Relaxed structures: F-43m BeTe(100) on P212121 BaSiO3(001)

8 cells of BeTe(100) on 5 of BaSiO3(001), with [010] along [010]; the film is strained by +1.2% and −1.2% in the plane and +0.1% along its normal. The learned potential PET-MAD placed the film on the substrate, for up to three pairs of terminations. DFT then relaxed up to 6 Å on each side of the interface, with the rest of the substrate held and the rest of the film rigid, and the same atoms of each slab alone.

The interface (30 Ba, 56 Be, 90 O, 30 Si and 56 Te atoms), relaxed in r2SCAN+rVV10:
262
Lattice="0 5.5765 0 -22.8471 0 0 0 0 50.4" pbc="T T F"
O -19.374 2.272 7.081
O -14.805 2.272 7.081
O -10.235 2.272 7.081
O -5.666 2.272 7.081
O -1.097 2.272 7.081
Ba -21.589 3.793 7.372
Ba -17.02 3.793 7.372
Ba -12.45 3.793 7.372
Ba -7.881 3.793 7.372
Ba -3.311 3.793 7.372
O -19.38 5.154 7.868
O -14.811 5.154 7.868
O -10.241 5.154 7.868
O -5.672 5.154 7.868
O -1.102 5.154 7.868
Si -19.076 1.128 8.138
Si -14.507 1.128 8.138
Si -9.937 1.128 8.138
Si -5.368 1.128 8.138
Si -0.798 1.128 8.138
O -22.007 1.173 8.519
O -17.437 1.173 8.519
O -12.868 1.173 8.519
O -8.299 1.173 8.519
O -3.729 1.173 8.519
O -19.721 1.515 9.648
O -15.151 1.515 9.648
O -10.582 1.515 9.648
O -6.013 1.515 9.648
O -1.443 1.515 9.648
Si -21.345 1.656 9.966
Si -16.775 1.656 9.966
Si -12.206 1.656 9.966
Si -7.636 1.656 9.966
Si -3.067 1.656 9.966
O -21.642 3.227 10.156
O -17.072 3.227 10.156
O -12.503 3.227 10.156
O -7.934 3.227 10.156
O -3.364 3.227 10.156
Ba -19.302 4.535 10.822
Ba -14.733 4.535 10.822
Ba -10.164 4.535 10.822
Ba -5.594 4.535 10.822
Ba -1.025 4.535 10.822
O -21.688 0.664 11.171
O -17.119 0.664 11.171
O -12.549 0.664 11.171
O -7.98 0.664 11.171
O -3.41 0.664 11.171
O -19.436 3.43 13.205
O -14.866 3.43 13.205
O -10.297 3.43 13.205
O -5.727 3.43 13.205
O -1.158 3.43 13.205
Ba -21.793 1.756 13.528
Ba -17.224 1.756 13.528
Ba -12.654 1.756 13.528
Ba -8.085 1.756 13.528
Ba -3.515 1.756 13.528
O -19.449 0.448 14.116
O -14.879 0.448 14.116
O -10.31 0.448 14.116
O -5.74 0.448 14.116
O -1.171 0.448 14.116
Si -19.749 4.471 14.379
Si -15.179 4.471 14.379
Si -10.61 4.471 14.379
Si -6.04 4.471 14.379
Si -1.471 4.471 14.379
O -21.371 4.358 14.748
O -16.802 4.358 14.748
O -12.232 4.358 14.748
O -7.663 4.358 14.748
O -3.093 4.358 14.748
O -19.086 4.007 15.837
O -14.517 4.007 15.837
O -9.948 4.007 15.837
O -5.378 4.007 15.837
O -0.809 4.007 15.837
Si -22.034 3.893 16.206
Si -17.464 3.893 16.206
Si -12.895 3.893 16.206
Si -8.325 3.893 16.206
Si -3.756 3.893 16.206
O -21.733 2.341 16.469
O -17.164 2.341 16.469
O -12.595 2.341 16.469
O -8.025 2.341 16.469
O -3.456 2.341 16.469
Ba -19.508 1.032 17.057
Ba -14.939 1.032 17.057
Ba -10.37 1.032 17.057
Ba -5.8 1.032 17.057
Ba -1.231 1.032 17.057
O -21.72 4.935 17.38
O -17.151 4.935 17.38
O -12.582 4.935 17.38
O -8.012 4.935 17.38
O -3.443 4.935 17.38
O -5.785 2.057 19.387
O -0.963 2.171 19.374
O -14.826 2.025 19.522
O -19.425 2.057 19.526
O -10.087 1.935 19.559
Ba -7.874 3.699 19.694
Ba -21.579 3.818 19.701
Ba -3.237 3.769 19.672
Ba -12.506 3.726 19.772
Ba -17.092 3.813 19.794
O -5.623 5.001 20.149
O -1.017 5.129 20.099
Si -5.314 0.962 20.45
O -10.314 4.918 20.397
Si -0.714 1.065 20.503
O -14.844 5.031 20.506
O -19.359 5.082 20.559
Si -9.889 0.849 20.712
Si -14.541 1.01 20.725
O -3.676 1.12 20.655
Si -19.14 1.076 20.758
O -21.979 1.185 21.017
O -12.91 1.075 21.097
O -17.515 1.251 21.112
O -8.298 0.689 21.209
O -1.434 1.437 21.935
O -5.896 1.335 21.965
O -10.562 1.342 22.166
O -15.204 1.53 22.178
Si -3.07 1.464 22.191
O -19.832 1.551 22.23
Si -7.472 1.439 22.426
Si -21.459 1.895 22.42
O -3.364 3.018 22.433
O -21.646 3.483 22.404
Si -12.167 1.614 22.47
Si -16.816 1.822 22.486
O -7.86 2.983 22.467
O -12.39 3.188 22.613
O -17.047 3.396 22.617
Ba -5.44 4.205 23.126
O -3.414 0.277 23.169
Ba -9.944 4.209 23.297
Ba -1.252 4.384 23.307
Ba -14.67 4.399 23.411
Ba -19.412 4.521 23.445
O -12.527 0.658 23.725
O -17.241 0.922 23.744
O -22.069 1.213 23.738
O -7.542 0.525 23.775
Be -22.703 1.224 25.113
Be -6.975 0.837 25.178
Be -12.285 0.926 25.21
Be -17.441 1.064 25.235
Te -1.87 2.329 26.031
Te -19.148 2.36 26.212
Te -7.967 2.652 26.247
Te -5.066 5.283 26.231
Te -13.599 2.517 26.284
Te -21.852 4.972 26.305
Te -16.241 5.071 26.439
Te -10.674 5.267 26.389
Be -3.466 1.044 27.549
Be -0.617 3.727 27.644
Be -20.575 0.959 27.698
Be -9.227 1.132 27.736
Be -6.394 3.865 27.695
Be -14.908 1.038 27.775
Be -17.782 3.74 27.759
Be -12.106 3.823 27.751
Te -4.891 2.443 29.029
Te -2.074 5.182 29.008
Te -22.037 2.366 29.094
Te -19.187 5.168 29.134
Te -7.799 5.26 29.122
Te -16.35 2.394 29.168
Te -10.658 2.462 29.151
Te -13.491 5.223 29.162
Be -17.781 1.002 30.543
Be -12.053 1.033 30.544
Be -6.32 1.05 30.494
Be -0.655 0.994 30.486
Be -20.648 3.79 30.519
Be -14.923 3.816 30.54
Be -9.198 3.844 30.53
Be -3.492 3.822 30.482
Te -19.201 2.419 31.926
Te -13.489 2.419 31.926
Te -7.778 2.419 31.926
Te -2.066 2.419 31.926
Te -22.057 5.207 31.926
Te -16.345 5.207 31.926
Te -10.633 5.207 31.926
Te -4.922 5.207 31.926
Be -20.629 1.025 33.339
Be -14.917 1.025 33.339
Be -9.206 1.025 33.339
Be -3.494 1.025 33.339
Be -17.773 3.813 33.339
Be -12.061 3.813 33.339
Be -6.35 3.813 33.339
Be -0.638 3.813 33.339
Te -22.057 2.419 34.753
Te -16.345 2.419 34.753
Te -10.633 2.419 34.753
Te -4.922 2.419 34.753
Te -19.201 5.207 34.753
Te -13.489 5.207 34.753
Te -7.778 5.207 34.753
Te -2.066 5.207 34.753
Be -17.773 1.025 36.166
Be -12.061 1.025 36.166
Be -6.35 1.025 36.166
Be -0.638 1.025 36.166
Be -20.629 3.813 36.166
Be -14.917 3.813 36.166
Be -9.206 3.813 36.166
Be -3.494 3.813 36.166
Te -19.201 2.419 37.579
Te -13.489 2.419 37.579
Te -7.778 2.419 37.579
Te -2.066 2.419 37.579
Te -22.057 5.207 37.579
Te -16.345 5.207 37.579
Te -10.633 5.207 37.579
Te -4.922 5.207 37.579
Be -20.629 1.025 38.992
Be -14.917 1.025 38.992
Be -9.206 1.025 38.992
Be -3.494 1.025 38.992
Be -17.773 3.813 38.992
Be -12.061 3.813 38.992
Be -6.35 3.813 38.992
Be -0.638 3.813 38.992
Te -22.027 2.403 40.43
Te -16.316 2.403 40.43
Te -10.604 2.403 40.43
Te -4.892 2.403 40.43
Te -19.206 5.219 40.372
Te -13.495 5.219 40.372
Te -7.783 5.219 40.372
Te -2.071 5.219 40.372
Be -17.855 1.019 41.892
Be -12.143 1.019 41.892
Be -6.431 1.019 41.892
Be -0.72 1.019 41.892
Be -20.616 3.906 41.895
Be -14.904 3.906 41.895
Be -9.192 3.906 41.895
Be -3.48 3.906 41.895
Be -20.936 1.342 42.63
Be -15.224 1.342 42.63
Be -9.512 1.342 42.63
Be -3.8 1.342 42.63
Te -19.145 2.554 43.321
Te -13.434 2.554 43.321
Te -7.722 2.554 43.321
Te -2.01 2.554 43.321
Te -22.187 5.159 43.323
Te -16.476 5.159 43.323
Te -10.764 5.159 43.323
Te -5.052 5.159 43.323

The strained slab of F-43m BeTe(100) alone (56 Be and 56 Te atoms), relaxed in r2SCAN+rVV10:
112
Lattice="0 5.5765 0 -22.8471 0 0 0 0 30.24" pbc="T T F"
Be -17.764 1.026 6.468
Be -6.338 1.025 6.483
Te -13.543 2.53 6.558
Te -2.119 2.528 6.56
Te -19.34 2.579 6.57
Te -7.914 2.579 6.57
Te -21.962 5.145 6.561
Te -16.167 5.074 6.566
Te -10.537 5.145 6.56
Te -4.742 5.072 6.568
Be -11.748 1.346 7.25
Be -0.327 1.343 7.256
Be -20.594 0.981 8.022
Be -9.17 0.983 8.021
Be -14.877 1.064 8.035
Be -3.453 1.062 8.037
Be -17.749 3.824 8.039
Be -6.325 3.824 8.042
Be -12.099 3.888 8.01
Be -0.676 3.886 8.011
Te -22.075 2.409 9.473
Te -16.341 2.419 9.476
Te -10.651 2.409 9.472
Te -4.918 2.417 9.478
Te -19.171 5.22 9.485
Te -13.496 5.223 9.504
Te -7.749 5.22 9.486
Te -2.073 5.221 9.506
Be -17.757 1.036 10.889
Be -12.075 1.018 10.903
Be -6.335 1.036 10.89
Be -0.652 1.017 10.904
Be -14.927 3.808 10.889
Be -9.167 3.849 10.893
Be -3.504 3.807 10.89
Be -20.59 3.85 10.893
Te -19.2 2.421 12.299
Te -13.488 2.421 12.299
Te -7.776 2.421 12.299
Te -2.064 2.421 12.299
Te -22.056 5.209 12.299
Te -16.344 5.209 12.299
Te -10.632 5.209 12.299
Te -4.92 5.209 12.299
Be -20.628 1.027 13.712
Be -14.916 1.027 13.712
Be -9.204 1.027 13.712
Be -3.492 1.027 13.712
Be -17.772 3.815 13.712
Be -12.06 3.815 13.712
Be -6.348 3.815 13.712
Be -0.636 3.815 13.712
Te -22.056 2.421 15.125
Te -16.344 2.421 15.125
Te -10.632 2.421 15.125
Te -4.92 2.421 15.125
Te -19.2 5.209 15.125
Te -13.488 5.209 15.125
Te -7.776 5.209 15.125
Te -2.064 5.209 15.125
Be -17.772 1.027 16.538
Be -12.06 1.027 16.538
Be -6.348 1.027 16.538
Be -0.636 1.027 16.538
Be -20.628 3.815 16.538
Be -14.916 3.815 16.538
Be -9.204 3.815 16.538
Be -3.492 3.815 16.538
Te -19.2 2.421 17.951
Te -13.488 2.421 17.951
Te -7.776 2.421 17.951
Te -2.064 2.421 17.951
Te -22.056 5.209 17.951
Te -16.344 5.209 17.951
Te -10.632 5.209 17.951
Te -4.92 5.209 17.951
Be -20.628 1.027 19.364
Be -14.916 1.027 19.364
Be -9.204 1.027 19.364
Be -3.492 1.027 19.364
Be -17.772 3.815 19.364
Be -12.06 3.815 19.364
Be -6.348 3.815 19.364
Be -0.636 3.815 19.364
Te -19.205 5.221 20.744
Te -13.493 5.221 20.744
Te -7.781 5.221 20.744
Te -2.07 5.221 20.744
Te -22.026 2.406 20.803
Te -16.314 2.406 20.803
Te -10.602 2.406 20.803
Te -4.891 2.406 20.803
Be -17.854 1.021 22.264
Be -12.142 1.021 22.264
Be -6.43 1.021 22.264
Be -0.718 1.021 22.264
Be -20.614 3.908 22.268
Be -14.902 3.908 22.268
Be -9.191 3.908 22.268
Be -3.479 3.908 22.268
Be -20.934 1.345 23.003
Be -15.222 1.345 23.003
Be -9.511 1.345 23.003
Be -3.799 1.345 23.003
Te -19.144 2.556 23.694
Te -13.432 2.556 23.694
Te -7.72 2.556 23.694
Te -2.009 2.556 23.694
Te -22.186 5.161 23.695
Te -16.474 5.161 23.695
Te -10.762 5.161 23.695
Te -5.051 5.161 23.695

The interface (30 Ba, 56 Be, 90 O, 30 Si and 56 Te atoms), relaxed in r2SCAN+rVV10:
262
Lattice="0 5.5765 0 -22.8471 0 0 0 0 53.76" pbc="T T F"
O -19.374 2.272 7.32
O -14.805 2.272 7.32
O -10.235 2.272 7.32
O -5.666 2.272 7.32
O -1.097 2.272 7.32
Ba -21.589 3.793 7.611
Ba -17.02 3.793 7.611
Ba -12.45 3.793 7.611
Ba -7.881 3.793 7.611
Ba -3.311 3.793 7.611
O -19.38 5.154 8.108
O -14.811 5.154 8.108
O -10.241 5.154 8.108
O -5.672 5.154 8.108
O -1.102 5.154 8.108
Si -19.076 1.128 8.377
Si -14.507 1.128 8.377
Si -9.937 1.128 8.377
Si -5.368 1.128 8.377
Si -0.798 1.128 8.377
O -22.007 1.173 8.758
O -17.437 1.173 8.758
O -12.868 1.173 8.758
O -8.299 1.173 8.758
O -3.729 1.173 8.758
O -19.721 1.515 9.887
O -15.151 1.515 9.887
O -10.582 1.515 9.887
O -6.013 1.515 9.887
O -1.443 1.515 9.887
Si -21.345 1.656 10.205
Si -16.775 1.656 10.205
Si -12.206 1.656 10.205
Si -7.636 1.656 10.205
Si -3.067 1.656 10.205
O -21.642 3.227 10.395
O -17.072 3.227 10.395
O -12.503 3.227 10.395
O -7.934 3.227 10.395
O -3.364 3.227 10.395
Ba -19.302 4.535 11.061
Ba -14.733 4.535 11.061
Ba -10.164 4.535 11.061
Ba -5.594 4.535 11.061
Ba -1.025 4.535 11.061
O -21.688 0.664 11.41
O -17.119 0.664 11.41
O -12.549 0.664 11.41
O -7.98 0.664 11.41
O -3.41 0.664 11.41
O -19.436 3.43 13.444
O -14.866 3.43 13.444
O -10.297 3.43 13.444
O -5.727 3.43 13.444
O -1.158 3.43 13.444
Ba -21.793 1.756 13.768
Ba -17.224 1.756 13.768
Ba -12.654 1.756 13.768
Ba -8.085 1.756 13.768
Ba -3.515 1.756 13.768
O -19.449 0.448 14.355
O -14.879 0.448 14.355
O -10.31 0.448 14.355
O -5.74 0.448 14.355
O -1.171 0.448 14.355
Si -19.749 4.471 14.618
Si -15.179 4.471 14.618
Si -10.61 4.471 14.618
Si -6.04 4.471 14.618
Si -1.471 4.471 14.618
O -21.371 4.358 14.987
O -16.802 4.358 14.987
O -12.232 4.358 14.987
O -7.663 4.358 14.987
O -3.093 4.358 14.987
O -19.086 4.007 16.076
O -14.517 4.007 16.076
O -9.948 4.007 16.076
O -5.378 4.007 16.076
O -0.809 4.007 16.076
Si -22.034 3.893 16.445
Si -17.464 3.893 16.445
Si -12.895 3.893 16.445
Si -8.325 3.893 16.445
Si -3.756 3.893 16.445
O -21.733 2.341 16.708
O -17.164 2.341 16.708
O -12.595 2.341 16.708
O -8.025 2.341 16.708
O -3.456 2.341 16.708
Ba -19.508 1.032 17.296
Ba -14.939 1.032 17.296
Ba -10.37 1.032 17.296
Ba -5.8 1.032 17.296
Ba -1.231 1.032 17.296
O -21.72 4.935 17.619
O -17.151 4.935 17.619
O -12.582 4.935 17.619
O -8.012 4.935 17.619
O -3.443 4.935 17.619
O -19.394 2.126 19.648
O -14.812 2.129 19.654
O -10.24 2.146 19.659
O -1.116 2.138 19.654
O -5.673 2.153 19.659
Ba -21.591 3.824 19.987
Ba -17.007 3.818 19.98
Ba -12.431 3.824 19.991
Ba -7.872 3.834 20
Ba -3.313 3.833 19.999
O -19.355 5.124 20.655
O -14.778 5.127 20.651
O -1.081 5.141 20.667
O -10.208 5.15 20.66
O -5.647 5.159 20.662
Si -19.053 1.116 20.839
Si -14.477 1.118 20.846
Si -9.911 1.142 20.86
Si -0.78 1.134 20.854
Si -5.346 1.151 20.861
O -17.424 1.249 21.149
O -21.996 1.266 21.163
O -12.856 1.253 21.182
O -8.291 1.278 21.203
O -3.721 1.281 21.194
O -19.706 1.602 22.291
O -15.147 1.588 22.298
O -10.584 1.619 22.309
O -6.009 1.64 22.31
O -1.431 1.629 22.304
Si -16.786 1.663 22.645
Si -21.344 1.654 22.66
Si -12.222 1.694 22.675
Si -7.644 1.702 22.7
Si -3.067 1.677 22.693
O -21.648 3.204 22.939
O -17.078 3.224 22.884
O -12.523 3.257 22.884
O -7.954 3.259 22.93
O -3.381 3.227 22.962
Ba -19.304 4.537 23.43
Ba -14.72 4.575 23.436
Ba -10.152 4.62 23.447
Ba -5.608 4.604 23.442
Ba -1.045 4.553 23.445
O -21.645 0.518 23.729
O -17.116 0.555 23.737
O -3.35 0.54 23.764
O -12.537 0.599 23.783
O -7.937 0.585 23.79
Te -10.99 2.323 26.284
Te -5.153 2.264 26.286
Te -22.328 2.363 26.269
Te -16.731 2.431 26.267
Be -12.108 1.406 28.03
Be -6.374 1.412 28.012
Be -17.761 1.462 28.044
Be -0.61 1.464 28.034
Be -9.989 3.436 28.023
Be -4.252 3.447 28.019
Be -21.426 3.471 28.051
Be -15.739 3.467 28.056
Te -8.16 2.45 29.274
Te -19.587 2.467 29.288
Te -13.89 2.46 29.284
Te -2.436 2.459 29.284
Te -11.032 5.221 29.301
Te -5.317 5.218 29.295
Te -22.447 5.252 29.321
Te -16.739 5.257 29.326
Be -15.282 1.048 30.736
Be -9.573 1.031 30.713
Be -3.857 1.035 30.708
Be -20.989 1.051 30.729
Be -18.186 3.87 30.735
Be -12.473 3.855 30.731
Be -6.755 3.852 30.729
Be -1.044 3.868 30.736
Te -11.018 2.446 32.117
Te -5.304 2.444 32.117
Te -22.442 2.455 32.126
Te -16.733 2.457 32.126
Te -19.59 5.246 32.149
Te -13.875 5.241 32.145
Te -8.164 5.237 32.139
Te -2.456 5.243 32.143
Be -18.16 1.058 33.539
Be -12.448 1.058 33.539
Be -6.736 1.058 33.539
Be -1.024 1.058 33.539
Be -21.016 3.846 33.539
Be -15.304 3.846 33.539
Be -9.592 3.846 33.539
Be -3.88 3.846 33.539
Te -19.588 2.452 34.952
Te -13.876 2.452 34.952
Te -8.164 2.452 34.952
Te -2.452 2.452 34.952
Te -22.444 5.24 34.952
Te -16.732 5.24 34.952
Te -11.02 5.24 34.952
Te -5.308 5.24 34.952
Be -21.016 1.058 36.365
Be -15.304 1.058 36.365
Be -9.592 1.058 36.365
Be -3.88 1.058 36.365
Be -18.16 3.846 36.365
Be -12.448 3.846 36.365
Be -6.736 3.846 36.365
Be -1.024 3.846 36.365
Te -22.444 2.452 37.778
Te -16.732 2.452 37.778
Te -11.02 2.452 37.778
Te -5.308 2.452 37.778
Te -19.588 5.24 37.778
Te -13.876 5.24 37.778
Te -8.164 5.24 37.778
Te -2.452 5.24 37.778
Be -18.16 1.058 39.191
Be -12.448 1.058 39.191
Be -6.736 1.058 39.191
Be -1.024 1.058 39.191
Be -21.016 3.846 39.191
Be -15.304 3.846 39.191
Be -9.592 3.846 39.191
Be -3.88 3.846 39.191
Te -19.588 2.452 40.605
Te -13.876 2.452 40.605
Te -8.164 2.452 40.605
Te -2.452 2.452 40.605
Te -22.444 5.24 40.605
Te -16.732 5.24 40.605
Te -11.02 5.24 40.605
Te -5.308 5.24 40.605
Be -21.044 1.044 42.011
Be -15.332 1.044 42.011
Be -9.62 1.044 42.011
Be -3.908 1.044 42.011
Be -18.137 3.865 42.014
Be -12.425 3.865 42.014
Be -6.713 3.865 42.014
Be -1.001 3.865 42.014
Te -19.59 5.243 43.424
Te -13.879 5.243 43.424
Te -8.167 5.243 43.424
Te -2.455 5.243 43.424
Te -22.444 2.452 43.456
Te -16.732 2.452 43.456
Te -11.021 2.452 43.456
Te -5.309 2.452 43.456
Be -18.555 1.441 44.686
Be -12.844 1.441 44.686
Be -7.132 1.441 44.686
Be -1.42 1.441 44.686
Be -20.624 3.461 44.69
Be -14.912 3.461 44.69
Be -9.2 3.461 44.69
Be -3.488 3.461 44.69
Te -19.593 2.445 46.447
Te -13.881 2.445 46.447
Te -8.169 2.445 46.447
Te -2.458 2.445 46.447

The strained slab of F-43m BeTe(100) alone (56 Be and 56 Te atoms), relaxed in r2SCAN+rVV10:
112
Lattice="0 5.5765 0 -22.8471 0 0 0 0 33.6" pbc="T T F"
Te -22.448 2.467 6.712
Te -16.736 2.467 6.712
Te -11.024 2.467 6.712
Te -5.313 2.467 6.712
Be -17.779 1.444 8.456
Be -12.067 1.443 8.456
Be -6.355 1.443 8.456
Be -0.644 1.443 8.456
Be -21.4 3.484 8.457
Be -15.688 3.485 8.457
Be -9.976 3.484 8.456
Be -4.265 3.484 8.456
Te -19.59 2.464 9.711
Te -13.877 2.464 9.711
Te -8.166 2.464 9.711
Te -2.454 2.464 9.711
Te -22.445 5.253 9.74
Te -16.733 5.253 9.74
Te -11.021 5.253 9.74
Te -5.309 5.253 9.74
Be -20.996 1.056 11.158
Be -15.284 1.056 11.158
Be -9.572 1.056 11.158
Be -3.86 1.056 11.158
Be -18.183 3.874 11.157
Be -12.471 3.874 11.157
Be -6.76 3.874 11.157
Be -1.048 3.874 11.157
Te -22.445 2.466 12.549
Te -16.733 2.465 12.549
Te -11.022 2.465 12.549
Te -5.31 2.466 12.549
Te -19.589 5.253 12.57
Te -13.877 5.253 12.57
Te -8.165 5.253 12.57
Te -2.454 5.253 12.57
Be -18.162 1.072 13.965
Be -12.45 1.072 13.965
Be -6.738 1.072 13.965
Be -1.026 1.072 13.965
Be -21.017 3.86 13.965
Be -15.306 3.86 13.965
Be -9.594 3.86 13.965
Be -3.882 3.86 13.965
Te -19.59 2.466 15.378
Te -13.878 2.466 15.378
Te -8.166 2.466 15.378
Te -2.454 2.466 15.378
Te -22.445 5.254 15.378
Te -16.734 5.254 15.378
Te -11.022 5.254 15.378
Te -5.31 5.254 15.378
Be -21.017 1.072 16.791
Be -15.306 1.072 16.791
Be -9.594 1.072 16.791
Be -3.882 1.072 16.791
Be -18.162 3.86 16.791
Be -12.45 3.86 16.791
Be -6.738 3.86 16.791
Be -1.026 3.86 16.791
Te -22.445 2.466 18.204
Te -16.734 2.466 18.204
Te -11.022 2.466 18.204
Te -5.31 2.466 18.204
Te -19.59 5.254 18.204
Te -13.878 5.254 18.204
Te -8.166 5.254 18.204
Te -2.454 5.254 18.204
Be -18.162 1.072 19.617
Be -12.45 1.072 19.617
Be -6.738 1.072 19.617
Be -1.026 1.072 19.617
Be -21.017 3.86 19.617
Be -15.306 3.86 19.617
Be -9.594 3.86 19.617
Be -3.882 3.86 19.617
Te -19.59 2.466 21.03
Te -13.878 2.466 21.03
Te -8.166 2.466 21.03
Te -2.454 2.466 21.03
Te -22.445 5.254 21.03
Te -16.734 5.254 21.03
Te -11.022 5.254 21.03
Te -5.31 5.254 21.03
Be -21.046 1.057 22.437
Be -15.334 1.057 22.437
Be -9.622 1.057 22.437
Be -3.91 1.057 22.437
Be -18.139 3.878 22.439
Be -12.427 3.878 22.439
Be -6.715 3.878 22.439
Be -1.003 3.878 22.439
Te -19.592 5.256 23.849
Te -13.88 5.256 23.849
Te -8.169 5.256 23.849
Te -2.457 5.256 23.849
Te -22.446 2.466 23.882
Te -16.734 2.466 23.882
Te -11.023 2.466 23.882
Te -5.311 2.466 23.882
Be -18.557 1.454 25.112
Be -12.845 1.454 25.112
Be -7.134 1.454 25.112
Be -1.422 1.454 25.112
Be -20.626 3.475 25.116
Be -14.914 3.475 25.116
Be -9.202 3.475 25.116
Be -3.49 3.475 25.116
Te -19.595 2.459 26.873
Te -13.883 2.459 26.873
Te -8.171 2.459 26.873
Te -2.46 2.459 26.873
